Relaxed structures: Fm-3m Ba2MgWO6(100) on Pnma YCuS2(100)

3 cells of Ba2MgWO6(100) on 4 of YCuS2(100), with [001] along [010]; the film is strained by +2.9% and −2.7% in the plane and +0.2% along its normal. The learned potential PET-MAD placed the film on the substrate, for up to three pairs of terminations. DFT then relaxed up to 6 Å on each side of the interface, with the rest of the substrate held and the rest of the film rigid, and the same atoms of each slab alone.

The interface (30 Ba, 24 Cu, 15 Mg, 90 O, 48 S, 15 W and 24 Y atoms), relaxed in r2SCAN+rVV10:
246
Lattice="-7.8602 0 0 -3.9301 -12.4583 0 0 0 56" pbc="T T F"
S -8.839 -7.745 7.135
S -4.909 -7.745 7.135
S -4.909 -1.516 7.135
S -0.979 -1.516 7.135
Y -6.875 -6.415 8.19
Y -2.944 -6.415 8.19
Y -6.875 -0.186 8.19
Y -2.945 -0.186 8.19
Cu -8.83 -8.601 9.239
Cu -4.9 -8.601 9.239
Cu -4.9 -2.372 9.239
Cu -0.97 -2.372 9.239
S -8.843 -10.948 9.342
S -4.913 -10.948 9.342
S -8.843 -4.719 9.342
S -4.913 -4.719 9.342
Cu -10.807 -10.148 10.466
Cu -6.877 -10.148 10.466
S -6.875 -7.816 10.452
S -2.945 -7.816 10.452
Cu -6.877 -3.919 10.466
Cu -2.947 -3.919 10.466
S -6.875 -1.587 10.452
S -2.945 -1.587 10.452
Y -8.842 -6.251 11.675
Y -4.912 -6.251 11.675
Y -4.912 -0.022 11.675
Y -0.982 -0.022 11.675
S -10.808 -10.967 12.608
S -6.878 -10.967 12.608
S -6.878 -4.738 12.608
S -2.948 -4.738 12.608
S -8.843 -7.852 13.838
S -4.913 -7.852 13.838
S -4.913 -1.623 13.838
S -0.983 -1.623 13.838
Y -10.808 -9.372 14.779
Y -6.878 -9.372 14.779
Y -6.878 -3.143 14.779
Y -2.948 -3.143 14.779
Cu -8.843 -6.995 15.954
Cu -4.913 -6.995 15.954
Cu -4.913 -0.766 15.954
Cu -0.983 -0.766 15.954
S -8.843 -10.888 16.058
S -4.913 -10.888 16.058
S -8.843 -4.659 16.058
S -4.913 -4.659 16.058
S -6.878 -7.799 17.087
S -2.948 -7.799 17.087
S -6.878 -1.57 17.087
S -2.948 -1.57 17.087
Cu -10.808 -11.692 17.191
Cu -6.878 -11.692 17.191
Cu -6.878 -5.463 17.191
Cu -2.948 -5.463 17.191
Y -8.843 -9.316 18.366
Y -4.913 -9.316 18.366
Y -4.913 -3.086 18.366
Y -0.983 -3.086 18.366
S -10.808 -10.835 19.306
S -6.878 -10.835 19.306
S -6.878 -4.606 19.306
S -2.948 -4.606 19.306
S -8.843 -7.721 20.537
S -4.913 -7.721 20.537
S -4.913 -1.491 20.537
S -0.983 -1.491 20.537
Y -10.802 -12.449 21.448
Y -6.878 -12.437 21.437
Y -6.856 -6.193 21.492
Y -2.983 -6.205 21.492
S -8.847 -10.826 22.65
S -4.899 -10.827 22.629
S -8.853 -4.596 22.59
S -4.945 -4.638 22.614
Cu -4.946 -2.327 22.649
Cu -8.86 -8.473 22.72
Cu -4.916 -8.456 22.714
Cu -0.932 -2.281 22.678
Cu -2.973 -3.842 23.585
Cu -6.862 -10.026 23.804
S -6.862 -1.586 23.848
S -2.96 -1.504 23.789
Cu -10.818 -10.051 23.872
S -6.859 -7.714 23.926
S -2.972 -7.741 23.911
Cu -6.419 -3.991 24.207
Y -8.83 -12.256 24.84
Y -4.911 -12.326 24.799
Y -8.869 -5.976 24.806
S -3.092 -4.65 25.704
S -6.829 -10.951 25.904
S -10.843 -11.001 25.977
Y -4.981 -6.467 26.044
S -7.016 -4.769 26.214
O -4.825 -6.866 28.07
O -8.722 -11.046 28.542
Ba -6.819 -9.049 28.494
Ba -2.695 -4.611 28.626
O -0.869 -2.541 28.557
Ba -6.772 -0.565 28.589
O -4.819 -8.767 30.245
O -6.709 -6.883 30.169
W -4.795 -6.834 30.249
O -2.867 -6.789 30.168
W -8.726 -10.99 30.345
O -4.766 -4.912 30.251
O -10.66 -11.024 30.41
O -6.772 -10.91 30.397
O -8.675 -9.011 30.406
O -2.783 -2.703 30.444
W -8.681 -2.621 30.369
O -6.754 -2.594 30.407
Mg -8.711 -6.849 30.547
O -8.717 -4.598 30.452
O -0.789 -0.658 30.473
O -4.83 -0.493 30.451
Mg -4.789 -10.994 30.595
Mg -4.768 -2.593 30.603
O -4.788 -6.834 32.143
O -8.711 -10.959 32.349
Ba -10.666 -8.923 32.342
Ba -6.754 -4.712 32.339
Ba -6.768 -8.929 32.434
Ba -2.796 -4.704 32.442
O -0.839 -2.644 32.362
Ba -2.813 -0.578 32.385
O -8.714 -6.817 32.526
Ba -6.742 -0.575 32.484
O -4.784 -10.93 32.552
O -4.783 -2.694 32.553
O -10.74 -10.975 34.47
Mg -8.711 -10.966 34.471
O -6.683 -10.957 34.47
W -4.781 -10.966 34.47
O -4.788 -9.018 34.472
O -8.706 -8.76 34.471
W -8.711 -6.813 34.47
O -6.81 -6.823 34.47
Mg -4.781 -6.813 34.471
O -2.753 -6.804 34.47
O -8.718 -4.865 34.472
O -4.776 -4.607 34.471
O -6.683 -2.651 34.47
W -4.781 -2.661 34.47
O -2.88 -2.67 34.47
Mg -0.851 -2.66 34.471
O -4.788 -0.712 34.472
O -0.846 -0.455 34.471
O -4.781 -10.965 36.406
O -8.711 -6.812 36.406
O -4.781 -2.66 36.406
Ba -6.747 -8.89 36.495
Ba -2.816 -8.89 36.494
Ba -6.746 -4.737 36.494
Ba -2.817 -4.737 36.495
Ba -6.747 -0.585 36.495
Ba -2.816 -0.584 36.494
O -8.711 -10.965 36.582
O -4.781 -6.812 36.582
O -0.851 -2.66 36.582
O -10.613 -10.957 38.517
W -8.711 -10.966 38.517
O -6.81 -10.975 38.517
Mg -4.781 -10.966 38.518
O -8.718 -9.018 38.519
O -4.776 -8.76 38.518
Mg -8.711 -6.813 38.518
O -6.683 -6.804 38.517
W -4.781 -6.813 38.517
O -2.88 -6.823 38.517
O -4.788 -4.865 38.519
O -8.706 -4.607 38.518
O -6.81 -2.67 38.517
Mg -4.781 -2.66 38.518
O -2.753 -2.651 38.517
W -0.851 -2.661 38.517
O -0.858 -0.712 38.519
O -4.776 -0.455 38.518
O -8.711 -10.965 40.453
Ba -6.746 -8.89 40.541
Ba -2.817 -8.89 40.542
O -4.781 -6.812 40.453
Ba -6.747 -4.737 40.542
Ba -2.816 -4.737 40.541
O -0.851 -2.66 40.453
Ba -6.746 -0.584 40.541
Ba -2.817 -0.585 40.542
O -4.781 -10.965 40.629
O -8.711 -6.812 40.629
O -4.781 -2.66 40.629
O -10.74 -10.975 42.565
Mg -8.711 -10.966 42.565
O -6.683 -10.957 42.565
W -4.781 -10.966 42.565
O -4.788 -9.018 42.566
O -8.706 -8.76 42.566
W -8.711 -6.813 42.565
O -6.81 -6.823 42.565
Mg -4.781 -6.813 42.565
O -2.753 -6.804 42.565
O -8.718 -4.865 42.566
O -4.776 -4.607 42.566
O -6.683 -2.651 42.565
W -4.781 -2.661 42.565
O -2.88 -2.67 42.565
Mg -0.851 -2.66 42.565
O -4.788 -0.712 42.566
O -0.846 -0.455 42.566
O -4.781 -10.968 44.482
O -8.711 -6.815 44.482
O -4.781 -2.663 44.482
Ba -6.747 -8.889 44.583
Ba -2.817 -4.737 44.583
Ba -6.747 -0.584 44.583
O -8.71 -10.966 44.745
Ba -2.816 -8.889 44.673
O -4.78 -6.813 44.745
Ba -6.746 -4.737 44.673
O -0.85 -2.66 44.745
Ba -2.816 -0.584 44.673
Mg -4.781 -10.964 46.437
Mg -8.711 -6.811 46.437
Mg -4.781 -2.658 46.437
O -4.826 -8.786 46.646
O -8.756 -4.633 46.646
O -4.826 -0.481 46.646
O -10.66 -11.028 46.698
W -8.711 -10.966 46.738
O -6.762 -10.908 46.694
O -8.669 -8.997 46.652
O -6.73 -6.876 46.698
W -4.781 -6.813 46.738
O -2.832 -6.755 46.694
O -4.739 -4.844 46.652
O -2.8 -2.723 46.698
W -0.851 -2.66 46.738
O -6.762 -2.602 46.694
O -0.809 -0.691 46.652
Ba -6.744 -8.894 48.427
Ba -2.814 -4.742 48.427
Ba -6.744 -0.589 48.427
O -8.709 -10.969 48.563
O -4.779 -6.816 48.563
O -0.849 -2.663 48.563

The strained slab of Fm-3m Ba2MgWO6(100) alone (30 Ba, 15 Mg, 90 O and 15 W atoms), relaxed in r2SCAN+rVV10:
150
Lattice="-7.8602 0 0 -3.9301 -12.4583 0 0 0 33.6" pbc="T T F"
O -8.811 -11.074 6.746
O -4.881 -6.921 6.746
O -0.951 -2.77 6.746
Ba -6.85 -9.002 6.897
Ba -2.92 -4.849 6.897
Ba -6.851 -0.697 6.897
O -10.762 -11.139 8.61
W -8.814 -11.077 8.577
O -6.865 -11.014 8.614
O -6.832 -6.986 8.61
W -4.884 -6.924 8.576
O -2.935 -6.861 8.613
O -2.902 -2.833 8.611
W -0.954 -2.772 8.577
O -6.865 -2.708 8.613
O -8.769 -9.105 8.659
O -4.928 -8.895 8.659
O -4.839 -4.952 8.659
O -8.858 -4.742 8.659
O -0.908 -0.8 8.66
O -4.929 -0.589 8.659
Mg -4.883 -11.076 8.884
Mg -8.814 -6.925 8.884
Mg -4.883 -2.771 8.884
O -8.815 -11.076 10.566
Ba -2.919 -8.999 10.64
O -4.884 -6.923 10.566
Ba -6.848 -4.847 10.64
O -0.954 -2.77 10.566
Ba -2.918 -0.694 10.639
Ba -6.849 -9 10.741
Ba -2.918 -4.847 10.741
Ba -6.848 -0.694 10.742
O -4.883 -11.076 10.831
O -8.813 -6.923 10.831
O -4.883 -2.77 10.831
O -10.842 -11.086 12.753
Mg -8.813 -11.076 12.753
O -6.785 -11.067 12.753
W -4.884 -11.076 12.753
O -4.89 -9.128 12.754
O -8.809 -8.87 12.754
W -8.814 -6.924 12.753
O -6.912 -6.933 12.753
Mg -4.883 -6.923 12.753
O -2.855 -6.914 12.753
O -8.82 -4.975 12.754
O -4.878 -4.718 12.754
O -6.785 -2.761 12.753
W -4.884 -2.771 12.753
O -2.982 -2.78 12.753
Mg -0.953 -2.77 12.753
O -4.89 -0.822 12.754
O -0.948 -0.565 12.754
O -4.883 -11.075 14.689
O -8.814 -6.923 14.689
O -4.883 -2.77 14.689
Ba -6.85 -9 14.778
Ba -2.918 -9 14.777
Ba -6.848 -4.847 14.777
Ba -2.92 -4.848 14.778
Ba -6.85 -0.695 14.778
Ba -2.918 -0.694 14.777
O -8.813 -11.075 14.865
O -4.883 -6.923 14.865
O -0.953 -2.77 14.865
O -10.716 -11.067 16.8
W -8.814 -11.076 16.8
O -6.912 -11.086 16.8
Mg -4.883 -11.076 16.801
O -8.82 -9.128 16.802
O -4.878 -8.87 16.801
Mg -8.813 -6.923 16.801
O -6.786 -6.914 16.8
W -4.884 -6.924 16.8
O -2.982 -6.933 16.8
O -4.89 -4.975 16.802
O -8.809 -4.718 16.801
O -6.912 -2.78 16.8
Mg -4.883 -2.77 16.801
O -2.855 -2.761 16.8
W -0.954 -2.771 16.8
O -0.96 -0.822 16.802
O -4.878 -0.565 16.801
O -8.814 -11.075 18.736
O -4.883 -6.923 18.736
O -0.953 -2.77 18.736
Ba -6.848 -9 18.824
Ba -2.92 -9 18.825
Ba -6.85 -4.848 18.825
Ba -2.918 -4.847 18.824
Ba -6.848 -0.694 18.824
Ba -2.919 -0.695 18.825
O -4.883 -11.075 18.912
O -8.813 -6.923 18.912
O -4.883 -2.77 18.912
O -10.842 -11.086 20.847
Mg -8.813 -11.076 20.848
O -6.785 -11.067 20.847
W -4.884 -11.076 20.847
O -4.89 -9.128 20.849
O -8.809 -8.87 20.849
W -8.814 -6.924 20.847
O -6.912 -6.933 20.847
Mg -4.883 -6.923 20.848
O -2.855 -6.914 20.847
O -8.82 -4.975 20.849
O -4.878 -4.718 20.849
O -6.785 -2.761 20.847
W -4.884 -2.771 20.847
O -2.982 -2.78 20.847
Mg -0.953 -2.77 20.848
O -4.89 -0.822 20.849
O -0.948 -0.565 20.849
O -4.883 -11.079 22.765
O -8.813 -6.926 22.765
O -4.883 -2.773 22.765
Ba -6.849 -9 22.866
Ba -2.919 -4.847 22.866
Ba -6.849 -0.694 22.866
O -8.813 -11.076 23.028
Ba -2.918 -8.999 22.955
O -4.883 -6.923 23.028
Ba -6.848 -4.847 22.955
O -0.953 -2.771 23.028
Ba -2.918 -0.694 22.955
Mg -4.883 -11.074 24.719
Mg -8.813 -6.921 24.719
Mg -4.883 -2.768 24.719
O -8.771 -9.107 24.935
O -4.928 -8.896 24.928
O -4.841 -4.954 24.935
O -8.858 -4.744 24.928
O -0.911 -0.801 24.935
O -4.928 -0.591 24.928
O -10.762 -11.139 24.981
W -8.814 -11.076 25.02
O -6.865 -11.018 24.977
O -6.832 -6.986 24.981
W -4.884 -6.923 25.02
O -2.934 -6.865 24.977
O -2.902 -2.833 24.981
W -0.954 -2.77 25.02
O -6.865 -2.712 24.977
Ba -6.846 -9.005 26.71
Ba -2.916 -4.852 26.71
Ba -6.846 -0.699 26.71
O -8.811 -11.079 26.846
O -4.881 -6.926 26.846
O -0.951 -2.774 26.846
